Relaxed surfaces of BaC9Ta10 (P4/mmm)

Miller indices refer to the conventional cell with roughly a = 4.4 Å, c = 14.9 Å. A slab's termination, or an adsorbate's site, needn't be the most stable one. Unless it was free, the lattice is the bulk crystal's, which may come from another functional.

A (001) slab (1 Ba, 9 C and 10 Ta atoms), relaxed in r2SCAN with the first 7 atoms held:
20
Lattice="4.4207 0 0 0 4.4207 0 0 0 27.7995" pbc="T T F"
C 0 0 12.427
Ta 2.21 0 12.427
Ta 0 2.21 12.427
Ta 0 0 14.564
Ta 2.21 2.21 14.603
C 2.21 0 14.665
C 0 2.21 14.665
C 0 0 7.925
C 2.21 2.21 7.992
Ta 2.21 0 8.133
Ta 0 2.21 8.133
C 2.21 0 10.194
C 0 2.21 10.194
Ta 0 0 10.305
Ta 2.21 2.21 10.273
Ta 2.21 0 16.739
Ta 0 2.21 16.739
C 2.21 2.21 16.885
C 0 0 16.957
Ba 0 0 19.768

A (001) slab (2 Ba, 18 C and 20 Ta atoms), relaxed in r2SCAN:
40
Lattice="4.4207 0 0 0 8.8414 0 0 0 30.746" pbc="T T F"
Ba 0 0 8.06
C 0 0 10.83
C 2.21 2.224 10.925
C 0 4.421 10.866
C 2.21 6.618 10.925
Ta 2.21 0 11.035
Ta 0 2.23 11.075
Ta 2.21 4.421 11.084
Ta 0 6.611 11.075
C 2.21 0 13.117
C 0 2.215 13.137
C 2.21 4.421 13.148
C 0 6.627 13.137
Ta 0 0 13.217
Ta 2.21 2.203 13.209
Ta 2.21 6.639 13.209
Ta 0 4.421 13.264
C 0 0 15.361
Ta 2.21 0 15.374
Ta 0 2.21 15.373
C 0 4.421 15.385
Ta 2.21 4.421 15.372
Ta 0 6.631 15.373
Ta 0 0 17.482
Ta 2.21 2.218 17.537
Ta 0 4.421 17.529
Ta 2.21 6.624 17.537
C 2.21 0 17.598
C 0 2.206 17.609
C 2.21 4.421 17.629
C 0 6.636 17.609
Ta 2.21 0 19.662
Ta 0 2.191 19.671
Ta 2.21 4.421 19.711
Ta 0 6.651 19.671
C 2.21 2.197 19.821
C 2.21 6.644 19.821
C 0 0 19.88
C 0 4.421 19.916
Ba 0 4.421 22.686
